Relaxed structures: Ba2AsH

In Ba2AsH, every As atom was replaced by P or Bi. Each began in the structure of Ba2AsH, and the atoms and the lattice relaxed within its symmetry.

Ba2AsH (P4/nmm), relaxed in vdW-DF3-opt2 (Quantum ESPRESSO):
{"group": "P4/nmm", "origin": 2, "cell": {"a": 4.925, "c": 9.198}, "sites": [["As", "2c", 0.25, 0.25, 0.2707], ["Ba", "2a", 0.25, 0.75, 0], ["Ba", "2c", 0.25, 0.25, 0.6344], ["H", "2c", 0.25, 0.25, 0.9112]]}

Ba2AsH (P4/nmm), relaxed in r2SCANh (VASP):
{"group": "P4/nmm", "origin": 2, "cell": {"a": 4.976, "c": 9.275}, "sites": [["As", "2c", 0.25, 0.25, 0.2709], ["Ba", "2a", 0.25, 0.75, 0], ["Ba", "2c", 0.25, 0.25, 0.6348], ["H", "2c", 0.25, 0.25, 0.9112]]}

Ba2PH (P4/nmm), relaxed in PBEsol (VASP):
{"group": "P4/nmm", "origin": 2, "cell": {"a": 4.838, "c": 8.975}, "sites": [["Ba", "2a", 0.25, 0.75, 0], ["Ba", "2c", 0.25, 0.25, 0.6317], ["H", "2c", 0.25, 0.25, 0.9107], ["P", "2c", 0.25, 0.25, 0.2687]]}

Ba2PH (P4/nmm), relaxed in r2SCAN (VASP):
{"group": "P4/nmm", "origin": 2, "cell": {"a": 4.923, "c": 9.107}, "sites": [["Ba", "2a", 0.25, 0.75, 0], ["Ba", "2c", 0.25, 0.25, 0.6315], ["H", "2c", 0.25, 0.25, 0.91], ["P", "2c", 0.25, 0.25, 0.2702]]}

Ba2PH (P4/nmm), relaxed in r2SCANh (VASP):
{"group": "P4/nmm", "origin": 2, "cell": {"a": 4.918, "c": 9.102}, "sites": [["Ba", "2a", 0.25, 0.75, 0], ["Ba", "2c", 0.25, 0.25, 0.6315], ["H", "2c", 0.25, 0.25, 0.9099], ["P", "2c", 0.25, 0.25, 0.27]]}

Ba2BiH (P4/nmm), relaxed in PBEsol (VASP):
{"group": "P4/nmm", "origin": 2, "cell": {"a": 5.108, "c": 9.71}, "sites": [["Ba", "2a", 0.25, 0.75, 0], ["Ba", "2c", 0.25, 0.25, 0.6449], ["Bi", "2c", 0.25, 0.25, 0.2729], ["H", "2c", 0.25, 0.25, 0.9164]]}

Ba2BiH (P4/nmm), relaxed in r2SCAN (VASP):
{"group": "P4/nmm", "origin": 2, "cell": {"a": 5.198, "c": 9.853}, "sites": [["Ba", "2a", 0.25, 0.75, 0], ["Ba", "2c", 0.25, 0.25, 0.6444], ["Bi", "2c", 0.25, 0.25, 0.2738], ["H", "2c", 0.25, 0.25, 0.9154]]}

Ba2BiH (P4/nmm), relaxed in vdW-DF3-opt2 (Quantum ESPRESSO):
{"group": "P4/nmm", "origin": 2, "cell": {"a": 5.141, "c": 9.759}, "sites": [["Ba", "2a", 0.25, 0.75, 0], ["Ba", "2c", 0.25, 0.25, 0.6443], ["Bi", "2c", 0.25, 0.25, 0.274], ["H", "2c", 0.25, 0.25, 0.9159]]}

Ba2BiH (P4/nmm), relaxed in r2SCANh (VASP):
{"group": "P4/nmm", "origin": 2, "cell": {"a": 5.192, "c": 9.844}, "sites": [["Ba", "2a", 0.25, 0.75, 0], ["Ba", "2c", 0.25, 0.25, 0.6443], ["Bi", "2c", 0.25, 0.25, 0.2736], ["H", "2c", 0.25, 0.25, 0.9152]]}

Ba2PH (P4/nmm), held on the lattice of Ba2AsH, relaxed in HSE06 (VASP):
{"group": "P4/nmm", "origin": 2, "cell": {"a": 4.978, "c": 9.248}, "sites": [["Ba", "2a", 0.25, 0.75, 0], ["Ba", "2c", 0.25, 0.25, 0.6333], ["H", "2c", 0.25, 0.25, 0.9103], ["P", "2c", 0.25, 0.25, 0.2693]]}

Ba2PH (P4/nmm), held on the lattice of Ba2AsH, relaxed in PBEsol (VASP):
{"group": "P4/nmm", "origin": 2, "cell": {"a": 4.899, "c": 9.157}, "sites": [["Ba", "2a", 0.25, 0.75, 0], ["Ba", "2c", 0.25, 0.25, 0.6336], ["H", "2c", 0.25, 0.25, 0.9108], ["P", "2c", 0.25, 0.25, 0.2685]]}

Ba2PH (P4/nmm), held on the lattice of Ba2AsH, relaxed in r2SCAN (VASP):
{"group": "P4/nmm", "origin": 2, "cell": {"a": 4.982, "c": 9.286}, "sites": [["Ba", "2a", 0.25, 0.75, 0], ["Ba", "2c", 0.25, 0.25, 0.6332], ["H", "2c", 0.25, 0.25, 0.9101], ["P", "2c", 0.25, 0.25, 0.2701]]}

Ba2PH (P4/nmm), held on the lattice of Ba2AsH, relaxed in r2SCANh (VASP):
{"group": "P4/nmm", "origin": 2, "cell": {"a": 4.976, "c": 9.276}, "sites": [["Ba", "2a", 0.25, 0.75, 0], ["Ba", "2c", 0.25, 0.25, 0.6332], ["H", "2c", 0.25, 0.25, 0.91], ["P", "2c", 0.25, 0.25, 0.2699]]}
